Relaxed structures: P43212 SiO2(101) on I-42d CuInS2(110)

1 cell of SiO2(101) on 2 of CuInS2(110), with [010] along [1-10]; the film is strained by +3.4% and −2.8% in the plane and −0.6% along its normal. The learned potential PET-MAD placed the film on the substrate, for up to three pairs of terminations. DFT then relaxed up to 6 Å on each side of the interface, with the rest of the substrate held and the rest of the film rigid, and the same atoms of each slab alone.

The interface (24 Cu, 24 In, 96 O, 48 S and 48 Si atoms), relaxed in r2SCAN+rVV10:
240
Lattice="4.4591 6.3681 0 -9.0945 6.3681 0 0 0 60.48" pbc="T T F"
S 1.046 3.769 7.849
S -1.272 10.137 7.849
S -1.075 0.843 7.973
S -3.393 7.211 7.973
Cu -0.854 2.984 8.65
In -5.427 5.997 8.582
In 1.35 5.997 8.582
Cu -3.172 9.352 8.65
Cu -4.719 3.312 9.831
Cu 2.058 3.312 9.831
S -2.435 3.916 9.919
S -4.753 10.284 9.919
In -9.027 6.399 9.999
In -2.251 6.399 9.999
S -6.765 7.344 10.139
S 0.012 7.344 10.139
S -5.639 4.064 11.824
S 1.138 4.064 11.824
In -1.183 3.179 11.933
Cu -5.688 6.367 11.933
Cu 1.089 6.367 11.933
In -3.501 9.547 11.933
S -3.504 7.072 12.058
S 3.273 7.072 12.058
S -6.908 7.072 13.77
S -0.131 7.072 13.77
Cu 0 0 13.883
In -4.547 3.184 13.883
In 2.229 3.184 13.883
Cu -2.318 6.368 13.883
S -2.231 4.072 13.996
S -4.549 10.441 13.996
S -1.072 0.888 15.714
S -3.39 7.256 15.714
Cu -1.159 3.184 15.826
In -5.706 6.368 15.826
In 1.071 6.368 15.826
Cu -3.477 9.552 15.826
S 1.028 3.888 15.939
S -1.29 10.256 15.939
S -2.36 3.888 17.657
S -4.678 10.256 17.657
In 0 0 17.77
Cu -4.547 3.184 17.77
Cu 2.23 3.184 17.77
In -2.318 6.368 17.77
S -6.778 7.256 17.883
S -0.001 7.257 17.883
S -5.619 4.072 19.601
S 1.157 4.073 19.601
In -1.159 3.184 19.713
Cu -5.706 6.368 19.713
Cu 1.071 6.368 19.713
In -3.477 9.552 19.713
S -3.519 7.072 19.826
S 3.257 7.072 19.826
S -6.908 7.072 21.544
S -0.131 7.072 21.544
Cu 0 0 21.657
In -4.547 3.184 21.657
In 2.23 3.184 21.657
Cu -2.318 6.368 21.657
S -2.231 4.072 21.77
S -4.549 10.441 21.77
S -1.072 0.888 23.488
S -3.39 7.256 23.488
Cu -1.159 3.184 23.6
In -5.706 6.368 23.6
In 1.071 6.368 23.6
Cu -3.477 9.552 23.6
S 1.028 3.888 23.713
S -1.29 10.256 23.713
S -2.396 3.914 25.372
In -2.359 6.373 25.547
S -4.66 10.217 25.467
In -4.612 12.7 25.513
Cu -4.57 3.214 25.573
Cu 2.219 3.2 25.605
S -6.777 7.256 25.64
S -0.047 7.277 25.648
Cu 1.172 6.089 27.07
In -1.164 3.261 27.409
S 3.112 7.163 27.425
S -5.569 4.032 27.458
S 1.19 3.952 27.542
Cu -5.803 6.334 27.508
In -3.398 9.5 27.511
S -3.589 7.029 27.61
Cu -8.713 6.648 28.66
Cu -2.131 6.012 28.921
S -4.813 10.827 29.17
S -6.747 7.035 29.42
In -4.41 3.146 29.529
S -2.063 3.882 29.574
In 2.056 3.013 29.812
S -0.312 7.013 29.865
O -4.901 4.583 30.842
O -2.872 7.647 31.32
Si -4.321 10.901 31.266
O 1.164 3.245 31.617
O -4.81 9.387 31.608
Si -1.421 7.02 31.713
O 3.668 5.544 31.836
O -2.875 11.344 31.765
Si -5.723 5.284 31.981
O -5.313 6.873 32.166
Si -4.188 8.016 32.209
O -1.718 5.571 32.364
O -0.605 8.026 32.69
O 1.719 6.886 32.827
O -2.846 3.158 32.967
Si 1.101 3.325 33.211
Si 2.851 5.807 33.22
Si -1.847 4.355 33.449
O -5.394 4.677 33.448
Si 0.869 8.143 33.383
O -3.638 8.446 33.645
O -0.378 3.783 33.711
O 2.193 4.429 33.749
O 1.33 1.925 34.029
O 3.854 6.44 34.309
O -2.417 4.936 34.836
Si -5.979 4.886 34.935
Si -8.334 7.067 34.93
O -7.196 5.933 34.951
O 0.672 7.988 34.967
Si -3.266 8.753 35.176
O -2.07 9.807 35.399
O -2.833 7.345 35.785
O -4.786 5.442 35.876
Si -3.201 5.787 35.944
O -4.597 9.297 35.884
O 0.413 1.072 36.472
Si 0.963 7.53 36.485
O 0.855 5.924 36.652
O -2.064 1.79 36.892
O 2.486 3.969 37.064
Si -5.227 9.579 37.331
Si -0.545 1.959 37.405
O -0.09 3.514 37.351
O -2.67 5.507 37.416
O -0.161 8.202 37.406
Si 1.095 4.603 37.545
O -5.552 8.173 38.07
O -4.273 10.568 38.184
O -1.921 9.583 38.62
O -6.683 5.846 38.726
Si -0.857 8.399 38.834
O -0.421 1.38 38.904
Si -2.699 5.881 38.98
Si -2.913 10.779 39.027
O 1.189 5.046 39.092
Si -5.634 7 39.175
O -1.594 7.027 39.291
O -4.166 6.387 39.396
O -2.413 4.527 39.811
O 0.233 8.868 39.93
Si -0.784 1.163 40.461
Si 1.75 5.098 40.6
O -6.049 7.605 40.599
O -3.297 10.668 40.585
Si -3.029 3.299 40.671
O 3.059 6.051 40.683
O -1.839 2.266 40.949
O 2.092 3.606 41.098
O 0.549 1.39 41.34
O 0.577 5.687 41.52
Si -7.081 8.417 41.515
O -3.529 3.832 42.095
Si -2.979 10.29 42.109
O -3.087 8.684 42.276
O -6.006 4.55 42.515
O -1.456 6.729 42.688
Si -4.487 4.719 43.028
Si -0.075 5.971 42.955
O -4.032 6.274 42.975
O -6.612 8.267 43.04
O -4.103 10.962 43.029
Si -2.847 7.363 43.168
O -0.399 4.565 43.693
O 0.879 6.96 43.808
O 3.232 5.975 44.243
O -1.531 2.238 44.35
O -4.363 4.14 44.527
Si -4.799 11.159 44.458
Si -6.641 8.641 44.604
Si 2.239 7.171 44.651
O -2.753 7.807 44.716
Si -0.481 3.393 44.799
O -5.536 9.787 44.915
O 0.986 2.779 45.02
O -6.355 7.287 45.435
O -3.709 11.628 45.554
Si -4.726 3.923 46.085
O -0.896 3.997 46.223
O 1.855 7.061 46.208
Si -2.192 7.858 46.223
Si -6.971 6.059 46.294
O -0.883 8.811 46.307
O -5.781 5.026 46.572
O -1.85 6.366 46.721
O -3.393 4.15 46.964
Si -1.929 4.809 47.138
O -3.365 8.447 47.144
O -7.602 6.62 47.669
Si 2.018 6.736 47.774
O -5.595 9.541 47.911
O 1.847 5.161 48.068
O -1.021 0.949 48.334
O 0.934 2.709 48.445
Si -4.179 8.946 48.425
Si 0.567 1.147 48.604
O 0.868 7.516 48.581
Si 2.196 3.712 48.686
O -1.553 4.69 48.709
O -3.379 10.065 49.244
O -4.522 7.608 49.271
O -1.077 8.997 49.501
O -5.714 5.247 49.615
Si -0.038 7.86 49.858
Si -1.742 5.303 50.182
Si -4.706 6.323 50.201
O -8.241 7.061 50.157
Si -2.01 10.221 50.167
O 2.503 3.748 50.263
O -0.75 6.532 50.438
O -3.262 5.672 50.525
O 1.045 8.482 50.97
O -1.417 3.984 51.154
Si -1.947 2.515 51.282
Si 0.198 0.33 51.595
O -5.245 6.965 51.64
O -2.173 10.202 51.704
Si 2.59 4.444 51.76
O -5.047 11.632 51.779
O -0.958 1.48 51.879
O 1.375 5.232 52.24
Si -6.371 7.883 52.211
O -7.706 7.15 52.646
O -6.135 9.363 52.621

The strained slab of P43212 SiO2(101) alone (96 O and 48 Si atoms), relaxed in r2SCAN+rVV10:
144
Lattice="4.4591 6.3681 0 -9.0945 6.3681 0 0 0 35.84" pbc="T T F"
O -4.331 9.059 7.104
O -4.498 4.387 7.201
O -2.797 7.049 7.827
Si -4.254 7.749 8.046
O 1.007 3.165 8.085
O -2.647 10.999 8.09
Si -5.475 5.036 8.173
O -5.44 6.743 8.167
Si -4.011 10.243 8.169
Si -1.458 6.531 8.425
O -5.244 11.16 8.484
O -0.353 7.61 8.644
O -1.351 5.06 8.863
O -2.589 2.707 9.118
O 1.829 6.372 9.136
O -3.932 8.813 9.432
Si 1.079 7.738 9.494
Si 1.089 2.926 9.596
Si 2.867 5.256 9.698
O -5.22 4.786 9.784
Si -1.694 3.805 9.894
O -7.65 7.771 10.168
O 2.164 3.979 10.355
O -0.336 3.215 10.458
O 3.817 6.043 10.741
O 0.626 7.846 11.036
O -2.516 4.492 11.102
Si -3.433 8.591 11.074
Si -5.988 4.6 11.167
Si -8.333 6.731 11.176
O -2.059 9.407 11.243
O -3.242 6.994 11.287
O -7.287 5.508 11.412
Si -3.328 5.503 12.04
O -4.568 9.206 11.997
O -4.853 4.993 12.269
O 0.415 1.083 12.567
Si 0.965 7.541 12.58
O 0.857 5.935 12.747
O -2.062 1.801 12.987
O 2.487 3.98 13.16
O -0.088 3.525 13.447
Si -5.225 9.589 13.427
Si -0.543 1.97 13.5
O -2.668 5.518 13.511
O -0.159 8.213 13.501
Si 1.097 4.614 13.64
O -5.55 8.184 14.165
O -4.271 10.579 14.279
O -1.919 9.594 14.715
O -6.681 5.857 14.821
Si -0.855 8.41 14.93
O -0.419 1.391 14.999
Si -2.697 5.892 15.075
Si -2.911 10.79 15.122
O 1.191 5.057 15.188
Si -5.632 7.011 15.271
O -1.592 7.038 15.387
O -4.164 6.397 15.491
O -2.411 4.538 15.907
O 0.235 8.879 16.026
Si -0.782 1.173 16.557
Si 1.752 5.109 16.695
O -6.047 7.615 16.695
O -3.295 10.679 16.68
Si -3.027 3.31 16.766
O 3.061 6.062 16.779
O -1.837 2.277 17.044
O 2.094 3.617 17.193
O 0.551 1.4 17.436
O 0.579 5.698 17.616
Si -7.079 8.428 17.61
O -3.527 3.843 18.191
Si -2.977 10.301 18.204
O -3.085 8.695 18.371
O -6.004 4.561 18.61
O -1.454 6.74 18.783
Si -4.485 4.73 19.124
Si -0.073 5.982 19.05
O -4.03 6.285 19.07
O -6.61 8.278 19.135
O -4.101 10.973 19.125
Si -2.845 7.374 19.264
O -0.397 4.576 19.789
O 0.882 6.971 19.903
O 3.234 5.986 20.339
O -1.529 2.249 20.445
O -4.361 4.151 20.623
Si -4.797 11.17 20.553
Si 2.241 7.182 20.746
Si -6.639 8.652 20.699
O -2.751 7.818 20.811
Si -0.479 3.404 20.894
O -5.534 9.798 21.011
O 0.988 2.79 21.115
O -6.353 7.298 21.53
O -3.707 11.639 21.649
Si -4.724 3.934 22.18
O -0.894 4.008 22.319
O 1.857 7.071 22.304
Si -2.19 7.869 22.319
Si -6.969 6.07 22.39
O -0.881 8.822 22.402
O -5.779 5.037 22.668
O -1.848 6.377 22.817
O -3.391 4.161 23.059
Si -1.927 4.82 23.234
O -3.363 8.458 23.24
O -7.6 6.631 23.764
Si 2.02 6.747 23.87
O -5.593 9.552 24.006
O 1.849 5.172 24.164
O -1.019 0.96 24.43
O 0.936 2.72 24.541
Si -4.177 8.957 24.52
Si 0.569 1.158 24.7
O 0.87 7.527 24.676
Si 2.198 3.723 24.782
O -1.551 4.701 24.804
O -3.377 10.076 25.34
O -4.52 7.619 25.367
O -1.075 9.008 25.596
O -5.712 5.258 25.711
Si -0.036 7.871 25.953
Si -1.74 5.314 26.278
Si -4.704 6.334 26.297
O -8.239 7.072 26.252
Si -2.008 10.232 26.262
O 2.505 3.759 26.358
O -0.748 6.543 26.533
O -3.26 5.683 26.62
O 1.047 8.493 27.065
O -1.415 3.995 27.249
Si -1.945 2.526 27.378
Si 0.2 0.341 27.691
O -5.243 6.976 27.735
O -2.171 10.213 27.799
Si 2.592 4.455 27.855
O -5.045 11.643 27.875
O -0.956 1.491 27.974
O 1.377 5.243 28.335
Si -6.369 7.894 28.306
O -7.704 7.161 28.741
O -6.133 9.374 28.717
